Relaxed structures from a DFT study of Ir on Rh's site at the top of the slip by 1/6[11-2] on (111) in Rh (Fm-3m)

They can include metastable forms and reference structures, such as a clean host or a free molecule. Learned potentials proposed many of the starting structures, and made any amorphous part.

A guest at one site (IrRh119), relaxed in r2SCAN with the slip held:
120
Lattice="8.0634 -4.6554 0 0 9.3109 0 -0.5913 1.2104 22.0072" pbc="T T T"
Rh 5.376 -1.552 1.066
Rh 1.344 0.776 1.067
Rh 4.032 0.776 1.067
Rh 6.719 0.776 1.066
Rh 0 3.104 1.067
Rh 2.688 3.104 1.066
Rh 5.376 3.104 1.067
Rh 1.344 5.431 1.066
Rh 4.032 5.431 1.066
Rh 6.72 5.431 1.066
Rh 0 7.759 1.066
Rh 2.688 7.759 1.067
Rh 4.032 -0.775 3.262
Rh 6.721 -0.777 3.259
Rh 0 1.551 3.262
Rh 2.688 1.552 3.262
Rh 5.376 1.551 3.262
Rh 1.344 3.88 3.262
Rh 4.031 3.88 3.262
Rh 6.718 3.879 3.258
Rh 0 6.207 3.261
Rh 2.688 6.208 3.259
Rh 5.376 6.207 3.262
Rh 1.343 8.535 3.262
Rh 6.72 -2.328 5.456
Rh 2.687 0 5.457
Rh 5.376 0 5.456
Rh 1.344 2.328 5.457
Rh 4.032 2.328 5.458
Rh 6.72 2.328 5.457
Rh -0.001 4.656 5.457
Rh 2.688 4.657 5.456
Rh 5.376 4.655 5.457
Rh 1.344 6.983 5.456
Rh 4.032 6.983 5.457
Rh -0.001 9.31 5.456
Rh 5.375 -1.553 7.649
Rh 6.719 0.776 7.649
Rh -0.007 3.107 7.644
Rh 5.381 3.107 7.646
Rh 1.343 5.431 7.649
Rh 4.032 5.431 7.65
Rh 6.719 5.432 7.649
Rh 0.001 7.758 7.649
Rh 2.687 7.752 7.644
Rh 1.347 0.778 7.658
Rh 4.03 0.778 7.652
Rh 2.689 3.102 7.652
Rh 4.031 -0.771 9.833
Rh 6.72 -0.776 9.833
Ir 2.682 1.548 9.824
Rh 0.003 1.553 9.835
Rh 5.372 1.554 9.834
Rh 1.347 3.876 9.832
Rh 4.032 3.875 9.834
Rh 6.721 3.881 9.833
Rh 0 6.208 9.833
Rh 2.688 6.207 9.833
Rh 5.376 6.206 9.833
Rh 1.346 8.537 9.835
Rh 4.783 -1.893 12.112
Rh 7.469 -1.893 12.116
Rh 0.748 0.432 12.12
Rh 3.44 0.438 12.105
Rh 6.13 0.434 12.115
Rh 2.099 2.76 12.104
Rh 4.79 2.765 12.12
Rh 7.473 2.762 12.113
Rh 0.752 5.089 12.112
Rh 3.441 5.092 12.115
Rh 6.128 5.091 12.113
Rh 2.095 7.415 12.116
Rh 7.473 -3.444 14.298
Rh 3.44 -1.118 14.298
Rh 6.127 -1.117 14.298
Rh 2.097 1.211 14.299
Rh 4.784 1.21 14.297
Rh 7.473 1.21 14.297
Rh 0.752 3.538 14.297
Rh 3.44 3.538 14.297
Rh 6.129 3.539 14.298
Rh 2.097 5.865 14.298
Rh 4.785 5.866 14.298
Rh 0.754 8.193 14.298
Rh 6.128 -2.669 16.489
Rh 2.097 -0.342 16.489
Rh 4.784 -0.342 16.489
Rh 7.471 -0.341 16.49
Rh 0.753 1.987 16.489
Rh 3.441 1.986 16.488
Rh 6.128 1.987 16.489
Rh 2.096 4.314 16.488
Rh 4.785 4.314 16.49
Rh 7.472 4.314 16.489
Rh 0.753 6.642 16.489
Rh 3.44 6.641 16.49
Rh 4.784 -1.893 18.685
Rh 7.472 -1.893 18.685
Rh 0.753 0.435 18.685
Rh 3.44 0.435 18.684
Rh 6.128 0.434 18.684
Rh 2.096 2.762 18.684
Rh 4.784 2.762 18.685
Rh 7.472 2.762 18.684
Rh 0.753 5.09 18.685
Rh 3.44 5.09 18.684
Rh 6.128 5.09 18.684
Rh 2.096 7.418 18.684
Rh 7.472 -3.445 20.879
Rh 3.44 -1.117 20.879
Rh 6.128 -1.117 20.879
Rh 2.097 1.211 20.88
Rh 4.784 1.21 20.878
Rh 7.472 1.21 20.879
Rh 0.752 3.538 20.88
Rh 3.441 3.538 20.88
Rh 6.128 3.538 20.879
Rh 2.097 5.866 20.879
Rh 4.784 5.866 20.879
Rh 0.753 8.193 20.879

A guest at one site (IrRh119), relaxed in r2SCAN with the slip held:
120
Lattice="8.0634 -4.6554 0 0 9.3109 0 -0.5913 1.2104 22.0072" pbc="T T T"
Rh 5.377 -1.552 1.064
Rh 1.344 0.776 1.067
Rh 4.031 0.776 1.067
Rh 6.719 0.776 1.066
Rh 0 3.104 1.067
Rh 2.687 3.104 1.066
Rh 5.375 3.103 1.064
Rh 1.344 5.433 1.064
Rh 4.032 5.431 1.066
Rh 6.72 5.431 1.067
Rh 0 7.759 1.067
Rh 2.688 7.76 1.067
Rh 4.033 -0.777 3.259
Rh 6.72 -0.776 3.261
Rh 0 1.552 3.262
Rh 2.688 1.552 3.262
Rh 5.376 1.552 3.261
Rh 1.344 3.881 3.259
Rh 4.032 3.88 3.261
Rh 6.718 3.879 3.259
Rh 0 6.207 3.261
Rh 2.688 6.207 3.261
Rh 5.375 6.207 3.261
Rh 1.344 8.535 3.263
Rh 6.714 -2.325 5.454
Rh 2.685 0.002 5.462
Rh 5.376 0.001 5.457
Rh 1.344 2.325 5.462
Rh 4.037 2.331 5.453
Rh 6.72 2.327 5.457
Rh 0 4.655 5.457
Rh 2.688 4.655 5.457
Rh 5.376 4.656 5.457
Rh 1.344 6.977 5.454
Rh 4.031 6.983 5.457
Rh 0.003 9.313 5.462
Rh 5.375 -1.551 7.649
Rh 4.028 0.775 7.649
Rh 6.72 0.776 7.65
Rh 0 3.101 7.649
Rh 2.685 3.1 7.649
Rh 5.375 3.104 7.648
Rh 1.344 5.431 7.649
Rh 4.032 5.431 7.65
Rh 6.724 5.431 7.649
Rh 0.002 7.763 7.649
Rh 2.685 7.761 7.649
Ir 1.346 0.777 7.654
Rh 4.036 -0.779 9.837
Rh 6.72 -0.775 9.833
Rh -0.001 1.549 9.831
Rh 2.691 1.554 9.83
Rh 5.376 1.551 9.832
Rh 1.343 3.885 9.837
Rh 4.032 3.881 9.832
Rh 6.715 3.877 9.838
Rh 0 6.207 9.833
Rh 2.688 6.207 9.833
Rh 5.376 6.208 9.833
Rh 1.341 8.535 9.831
Rh 4.784 -1.894 12.115
Rh 7.472 -1.891 12.115
Rh 0.751 0.434 12.114
Rh 3.439 0.435 12.112
Rh 6.128 0.435 12.113
Rh 2.096 2.761 12.112
Rh 4.784 2.762 12.114
Rh 7.472 2.762 12.114
Rh 0.752 5.09 12.114
Rh 3.44 5.09 12.113
Rh 6.128 5.09 12.114
Rh 2.099 7.416 12.116
Rh 7.472 -3.445 14.297
Rh 3.441 -1.117 14.299
Rh 6.128 -1.117 14.298
Rh 2.096 1.21 14.296
Rh 4.784 1.21 14.296
Rh 7.472 1.21 14.297
Rh 0.753 3.539 14.298
Rh 3.44 3.538 14.297
Rh 6.128 3.538 14.297
Rh 2.096 5.866 14.297
Rh 4.784 5.866 14.297
Rh 0.753 8.194 14.297
Rh 6.128 -2.669 16.489
Rh 2.096 -0.341 16.489
Rh 4.785 -0.341 16.488
Rh 7.472 -0.342 16.489
Rh 0.753 1.986 16.488
Rh 3.44 1.986 16.488
Rh 6.128 1.987 16.489
Rh 2.097 4.314 16.488
Rh 4.784 4.314 16.488
Rh 7.472 4.314 16.489
Rh 0.752 6.642 16.488
Rh 3.44 6.642 16.489
Rh 4.784 -1.893 18.684
Rh 7.472 -1.893 18.685
Rh 0.753 0.435 18.685
Rh 3.44 0.435 18.684
Rh 6.128 0.434 18.684
Rh 2.097 2.762 18.685
Rh 4.784 2.762 18.684
Rh 7.472 2.762 18.684
Rh 0.753 5.09 18.684
Rh 3.44 5.09 18.684
Rh 6.128 5.09 18.684
Rh 2.096 7.418 18.684
Rh 7.472 -3.445 20.879
Rh 3.44 -1.117 20.878
Rh 6.128 -1.117 20.88
Rh 2.096 1.21 20.879
Rh 4.784 1.21 20.878
Rh 7.472 1.21 20.878
Rh 0.753 3.538 20.879
Rh 3.441 3.538 20.88
Rh 6.128 3.538 20.878
Rh 2.096 5.866 20.878
Rh 4.784 5.866 20.878
Rh 0.753 8.193 20.88

A guest at one site (IrRh119), relaxed in r2SCAN with the slip held:
120
Lattice="8.0634 -4.6554 0 0 9.3109 0 -0.5913 1.2104 22.0072" pbc="T T T"
Rh 5.376 -1.552 1.066
Rh 1.344 0.776 1.067
Rh 4.033 0.775 1.064
Rh 6.719 0.776 1.066
Rh 0 3.104 1.067
Rh 2.688 3.104 1.067
Rh 5.376 3.104 1.066
Rh 1.344 5.433 1.064
Rh 4.032 5.431 1.066
Rh 6.718 5.43 1.064
Rh 0 7.759 1.066
Rh 2.688 7.759 1.066
Rh 4.031 -0.776 3.261
Rh 6.715 -0.773 3.258
Rh 0.002 1.553 3.265
Rh 2.685 1.553 3.266
Rh 5.376 1.553 3.261
Rh 1.344 3.877 3.266
Rh 4.037 3.882 3.258
Rh 6.72 3.879 3.262
Rh 0 6.207 3.261
Rh 2.688 6.207 3.262
Rh 5.376 6.208 3.262
Rh 1.344 8.529 3.258
Rh 6.723 -2.328 5.458
Rh 2.686 0.003 5.458
Rh 5.376 0 5.457
Ir 1.344 2.328 5.458
Rh 4.028 2.328 5.458
Rh 6.72 2.328 5.457
Rh 0.002 4.653 5.458
Rh 2.686 4.652 5.458
Rh 5.376 4.655 5.458
Rh 1.344 6.983 5.458
Rh 4.031 6.983 5.457
Rh 0.002 9.314 5.458
Rh 5.375 -1.553 7.65
Rh 1.344 0.778 7.646
Rh 6.72 0.776 7.65
Rh 0.002 3.103 7.646
Rh 2.685 3.102 7.646
Rh 5.376 3.103 7.65
Rh 4.031 5.432 7.649
Rh -0.001 7.759 7.65
Rh 2.688 7.76 7.65
Rh 4.037 0.773 7.654
Rh 1.344 5.437 7.653
Rh 6.715 5.429 7.653
Rh 4.031 -0.776 9.834
Rh 6.718 -0.776 9.836
Rh 0 1.552 9.833
Rh 2.688 1.552 9.833
Rh 5.376 1.552 9.834
Rh 1.345 3.88 9.833
Rh 4.034 3.881 9.836
Rh 6.72 3.879 9.834
Rh -0.001 6.207 9.834
Rh 2.688 6.207 9.834
Rh 5.376 6.208 9.834
Rh 1.343 8.533 9.836
Rh 4.784 -1.893 12.113
Rh 7.472 -1.893 12.113
Rh 0.753 0.435 12.113
Rh 3.44 0.434 12.113
Rh 6.128 0.435 12.115
Rh 2.097 2.762 12.112
Rh 4.784 2.762 12.114
Rh 7.472 2.762 12.113
Rh 0.753 5.09 12.113
Rh 3.44 5.09 12.114
Rh 6.128 5.09 12.113
Rh 2.097 7.417 12.115
Rh 7.472 -3.445 14.297
Rh 3.44 -1.117 14.297
Rh 6.128 -1.117 14.297
Rh 2.096 1.211 14.297
Rh 4.784 1.21 14.296
Rh 7.472 1.21 14.298
Rh 0.753 3.538 14.296
Rh 3.44 3.538 14.297
Rh 6.128 3.538 14.297
Rh 2.096 5.866 14.297
Rh 4.785 5.866 14.297
Rh 0.752 8.194 14.297
Rh 6.128 -2.669 16.488
Rh 2.096 -0.341 16.488
Rh 4.784 -0.341 16.488
Rh 7.472 -0.341 16.489
Rh 0.753 1.986 16.489
Rh 3.44 1.986 16.488
Rh 6.128 1.986 16.488
Rh 2.097 4.314 16.489
Rh 4.784 4.314 16.488
Rh 7.472 4.314 16.488
Rh 0.753 6.642 16.488
Rh 3.44 6.642 16.488
Rh 4.784 -1.893 18.683
Rh 7.472 -1.893 18.684
Rh 0.753 0.434 18.684
Rh 3.44 0.434 18.683
Rh 6.128 0.435 18.684
Rh 2.096 2.762 18.684
Rh 4.784 2.762 18.683
Rh 7.472 2.762 18.683
Rh 0.753 5.09 18.684
Rh 3.441 5.09 18.684
Rh 6.128 5.09 18.683
Rh 2.096 7.418 18.683
Rh 7.472 -3.445 20.879
Rh 3.44 -1.117 20.879
Rh 6.128 -1.118 20.879
Rh 2.097 1.211 20.879
Rh 4.785 1.21 20.877
Rh 7.473 1.211 20.879
Rh 0.753 3.538 20.879
Rh 3.44 3.538 20.879
Rh 6.128 3.538 20.879
Rh 2.096 5.866 20.879
Rh 4.783 5.865 20.877
Rh 0.753 8.195 20.877

A guest at one site (IrRh119), relaxed in r2SCAN with the slip held:
120
Lattice="8.0634 -4.6554 0 0 9.3109 0 -0.5913 1.2104 22.0072" pbc="T T T"
Rh 5.375 -1.552 1.066
Rh 1.346 0.777 1.07
Rh 4.03 0.777 1.07
Rh 6.72 0.777 1.066
Rh -0.005 3.107 1.063
Rh 2.688 3.101 1.07
Rh 5.381 3.107 1.063
Rh 1.343 5.431 1.067
Rh 4.032 5.431 1.066
Rh 6.72 5.432 1.067
Rh 0.001 7.759 1.067
Rh 2.688 7.753 1.063
Rh 4.03 -0.773 3.262
Rh 6.72 -0.776 3.262
Rh 0.004 1.552 3.262
Ir 2.688 1.551 3.261
Rh 5.372 1.552 3.262
Rh 1.346 3.876 3.262
Rh 4.03 3.877 3.262
Rh 6.72 3.879 3.262
Rh 0 6.207 3.262
Rh 2.688 6.207 3.262
Rh 5.375 6.207 3.262
Rh 1.346 8.538 3.262
Rh 6.719 -2.329 5.458
Rh 2.688 0.003 5.454
Rh 5.381 -0.003 5.462
Rh 1.346 2.326 5.454
Rh 4.03 2.327 5.454
Rh 6.719 2.327 5.458
Rh 0.001 4.656 5.458
Rh 2.688 4.661 5.462
Rh 5.375 4.656 5.458
Rh 1.343 6.983 5.458
Rh 4.032 6.984 5.458
Rh -0.005 9.308 5.462
Rh 1.344 0.776 7.649
Rh 4.032 0.776 7.649
Rh 2.688 3.104 7.649
Rh 5.376 -1.552 7.65
Rh 6.72 0.776 7.65
Rh -0.001 3.104 7.652
Rh 5.377 3.104 7.652
Rh 1.344 5.431 7.65
Rh 4.032 5.432 7.65
Rh 6.719 5.431 7.65
Rh 0 7.759 7.65
Rh 2.688 7.758 7.652
Rh 4.031 -0.776 9.833
Rh 6.719 -0.775 9.836
Rh 0 1.552 9.833
Rh 2.688 1.552 9.833
Rh 5.376 1.552 9.833
Rh 1.344 3.879 9.833
Rh 4.032 3.879 9.833
Rh 6.72 3.88 9.835
Rh 0 6.207 9.833
Rh 2.688 6.207 9.836
Rh 5.376 6.207 9.833
Rh 1.344 8.535 9.833
Rh 4.784 -1.893 12.113
Rh 7.472 -1.893 12.114
Rh 0.753 0.435 12.113
Rh 3.44 0.435 12.113
Rh 6.128 0.434 12.113
Rh 2.096 2.762 12.112
Rh 4.784 2.762 12.113
Rh 7.472 2.762 12.114
Rh 0.753 5.09 12.113
Rh 3.44 5.09 12.113
Rh 6.128 5.09 12.113
Rh 2.097 7.418 12.113
Rh 7.472 -3.445 14.297
Rh 3.44 -1.117 14.297
Rh 6.128 -1.117 14.297
Rh 2.097 1.21 14.297
Rh 4.784 1.21 14.296
Rh 7.472 1.21 14.296
Rh 0.753 3.538 14.297
Rh 3.44 3.538 14.297
Rh 6.128 3.538 14.296
Rh 2.097 5.866 14.296
Rh 4.784 5.866 14.296
Rh 0.753 8.194 14.297
Rh 6.128 -2.669 16.488
Rh 2.097 -0.342 16.489
Rh 4.784 -0.341 16.487
Rh 7.472 -0.341 16.489
Rh 0.753 1.986 16.488
Rh 3.44 1.986 16.488
Rh 6.128 1.986 16.487
Rh 2.097 4.314 16.488
Rh 4.785 4.314 16.489
Rh 7.472 4.314 16.488
Rh 0.753 6.642 16.487
Rh 3.44 6.642 16.487
Rh 4.784 -1.893 18.684
Rh 7.472 -1.894 18.684
Rh 0.752 0.435 18.684
Rh 3.441 0.435 18.684
Rh 6.129 0.434 18.682
Rh 2.096 2.762 18.684
Rh 4.784 2.762 18.684
Rh 7.472 2.762 18.684
Rh 0.753 5.09 18.684
Rh 3.44 5.09 18.684
Rh 6.127 5.089 18.682
Rh 2.097 7.419 18.682
Rh 7.471 -3.446 20.877
Rh 3.44 -1.117 20.878
Rh 6.128 -1.117 20.878
Rh 2.096 1.21 20.879
Rh 4.785 1.21 20.877
Rh 7.472 1.21 20.878
Rh 0.752 3.538 20.879
Rh 3.441 3.538 20.879
Rh 6.128 3.538 20.878
Rh 2.097 5.867 20.877
Rh 4.784 5.866 20.878
Rh 0.753 8.193 20.878

A guest at one site (IrRh119), relaxed in r2SCAN with the slip held:
120
Lattice="8.0634 -4.6554 0 0 9.3109 0 -0.5913 1.2104 22.0072" pbc="T T T"
Rh 5.376 -1.552 1.067
Ir 1.344 0.776 1.067
Rh 4.028 0.776 1.067
Rh 6.72 0.776 1.067
Rh 0.002 3.101 1.067
Rh 2.686 3.101 1.067
Rh 5.376 3.104 1.067
Rh 1.344 5.431 1.067
Rh 4.032 5.431 1.067
Rh 6.723 5.431 1.067
Rh 0.002 7.762 1.067
Rh 2.686 7.762 1.067
Rh 4.037 -0.779 3.266
Rh 6.72 -0.775 3.262
Rh 0.002 1.551 3.258
Rh 2.686 1.55 3.258
Rh 5.376 1.551 3.262
Rh 1.344 3.885 3.266
Rh 4.031 3.88 3.262
Rh 6.715 3.877 3.266
Rh -0.001 6.207 3.262
Rh 2.688 6.208 3.262
Rh 5.376 6.206 3.262
Rh 1.344 8.537 3.258
Rh 6.719 -2.327 5.46
Rh 2.688 0 5.458
Rh 5.376 0 5.459
Rh 1.344 2.328 5.457
Rh 4.033 2.328 5.46
Rh 6.719 2.328 5.459
Rh 0 4.656 5.459
Rh 2.688 4.656 5.458
Rh 5.376 4.655 5.459
Rh 1.344 6.982 5.46
Rh 4.032 6.983 5.459
Rh 0 9.311 5.457
Rh 1.344 0.776 7.65
Rh 4.031 0.776 7.649
Rh 6.72 0.776 7.65
Rh 0 3.103 7.65
Rh 2.688 3.103 7.65
Rh 4.032 5.431 7.65
Rh 6.72 5.432 7.649
Rh 0.001 7.759 7.65
Rh 2.687 7.759 7.649
Rh 5.374 -1.551 7.652
Rh 5.377 3.104 7.652
Rh 1.344 5.43 7.652
Rh 4.032 -0.776 9.832
Rh 6.72 -0.776 9.834
Rh 0 1.552 9.833
Rh 2.688 1.552 9.833
Rh 5.376 1.552 9.834
Rh 1.344 3.88 9.833
Rh 4.032 3.879 9.834
Rh 6.719 3.879 9.833
Rh 0 6.207 9.834
Rh 2.688 6.207 9.834
Rh 5.376 6.207 9.834
Rh 1.344 8.535 9.833
Rh 4.784 -1.893 12.113
Rh 7.472 -1.893 12.114
Rh 0.753 0.435 12.113
Rh 3.44 0.435 12.112
Rh 6.128 0.434 12.113
Rh 2.097 2.762 12.113
Rh 4.784 2.762 12.113
Rh 7.472 2.762 12.113
Rh 0.753 5.09 12.113
Rh 3.44 5.09 12.113
Rh 6.128 5.09 12.113
Rh 2.097 7.418 12.113
Rh 7.472 -3.445 14.296
Rh 3.44 -1.117 14.296
Rh 6.128 -1.117 14.297
Rh 2.096 1.21 14.297
Rh 4.784 1.21 14.296
Rh 7.472 1.21 14.296
Rh 0.753 3.538 14.296
Rh 3.441 3.538 14.297
Rh 6.128 3.538 14.296
Rh 2.097 5.866 14.296
Rh 4.784 5.866 14.296
Rh 0.753 8.193 14.297
Rh 6.128 -2.669 16.488
Rh 2.097 -0.341 16.488
Rh 4.785 -0.342 16.486
Rh 7.473 -0.341 16.488
Rh 0.753 1.986 16.488
Rh 3.44 1.986 16.488
Rh 6.128 1.986 16.488
Rh 2.096 4.314 16.488
Rh 4.783 4.313 16.486
Rh 7.472 4.314 16.488
Rh 0.753 6.643 16.486
Rh 3.44 6.642 16.488
Rh 4.784 -1.893 18.683
Rh 7.472 -1.893 18.684
Rh 0.753 0.435 18.684
Rh 3.442 0.434 18.682
Rh 6.128 0.435 18.683
Rh 2.097 2.762 18.684
Rh 4.784 2.762 18.683
Rh 7.472 2.762 18.683
Rh 0.753 5.092 18.682
Rh 3.44 5.09 18.683
Rh 6.127 5.089 18.682
Rh 2.097 7.418 18.683
Rh 7.475 -3.444 20.883
Rh 3.44 -1.118 20.879
Rh 6.123 -1.114 20.875
Rh 2.094 1.211 20.883
Rh 4.784 1.211 20.879
Rh 7.472 1.21 20.879
Rh 0.753 3.536 20.883
Rh 3.445 3.541 20.875
Rh 6.129 3.538 20.879
Rh 2.097 5.866 20.879
Rh 4.784 5.866 20.879
Rh 0.753 8.188 20.875
